Relaxed structures from a DFT study of a free-standing (100) film of 6 cation layers cut from monoclinic (P21/c) HfO2; with 1 × (O replaced by NH) on each face per 27 Å² cell

They can include metastable forms, forms that only their symmetry keeps from distorting, and reference structures, such as a clean host or a free molecule. Many lattices were held, and may come from another functional. Learned potentials proposed many of the starting structures, and made any amorphous part.

A film (2 H, 12 Hf, 2 N and 22 O atoms), relaxed in r2SCAN+rVV10:
38
Lattice="5.1829 0 0 0 5.2489 0 0 0 30.1" pbc="T T F"
H 1.787 3.545 7.017
O 1.261 1.454 7.801
O 1.469 4.026 7.784
Hf 2.303 0.308 9.032
Hf 0.353 2.719 9.057
O 3.917 1.481 9.609
O 3.924 4.107 9.691
O 1.262 4.197 10.296
N 1.368 1.556 10.394
Hf 4.981 0.246 11.157
Hf 2.823 2.893 11.167
O 4.371 2.039 12.142
O 3.362 4.702 12.151
O 0.765 0.167 12.946
O 1.786 2.828 12.94
Hf 0.212 1.993 13.931
Hf 2.369 4.621 13.936
O 3.835 0.669 14.786
O 3.934 3.296 14.765
O 1.341 0.78 15.314
O 1.242 3.401 15.336
Hf 2.807 2.077 16.164
Hf 4.964 4.705 16.17
O 4.411 1.282 17.154
O 3.39 3.87 17.16
O 1.814 1.996 17.95
O 0.805 4.66 17.958
Hf 0.195 1.204 18.943
Hf 2.353 3.806 18.933
N 3.808 5.143 19.706
O 3.914 2.502 19.804
O 1.253 2.593 20.41
O 1.259 5.218 20.491
Hf 4.824 3.981 21.044
Hf 2.873 1.143 21.069
O 3.709 2.673 22.317
O 3.915 5.245 22.3
H 3.39 3.155 23.083

A film (2 H, 12 Hf, 2 N and 22 O atoms), relaxed in r2SCAN+rVV10:
38
Lattice="5.1829 0 0 0 5.2489 0 0 0 30" pbc="T T F"
H 1.795 3.546 6.985
O 1.249 1.454 7.769
O 1.48 4.025 7.754
Hf 2.3 0.316 9
Hf 0.349 2.726 9.025
O 3.913 1.49 9.577
O 3.922 4.116 9.66
O 1.258 4.208 10.264
N 1.365 1.566 10.362
Hf 4.978 0.257 11.125
Hf 2.819 2.904 11.135
O 4.369 2.052 12.108
O 3.359 4.714 12.119
O 0.762 0.181 12.916
O 1.783 2.84 12.907
Hf 0.206 2.006 13.898
Hf 2.364 4.636 13.905
O 3.827 0.688 14.746
O 3.926 3.308 14.738
O 1.334 0.796 15.29
O 1.235 3.415 15.297
Hf 2.802 2.096 16.125
Hf 4.961 4.718 16.145
O 4.388 1.284 17.122
O 3.361 3.906 17.121
O 1.783 2.042 17.921
O 0.768 4.645 17.929
Hf 0.209 1.244 18.902
Hf 2.378 3.805 18.909
O 3.83 5.167 19.644
N 3.941 2.532 19.766
O 1.303 5.245 20.367
O 1.315 2.624 20.487
Hf 2.91 1.252 21.037
Hf 4.87 3.912 20.994
O 3.917 5.227 22.175
O 3.825 2.655 22.391
H 3.444 3.281 23.015
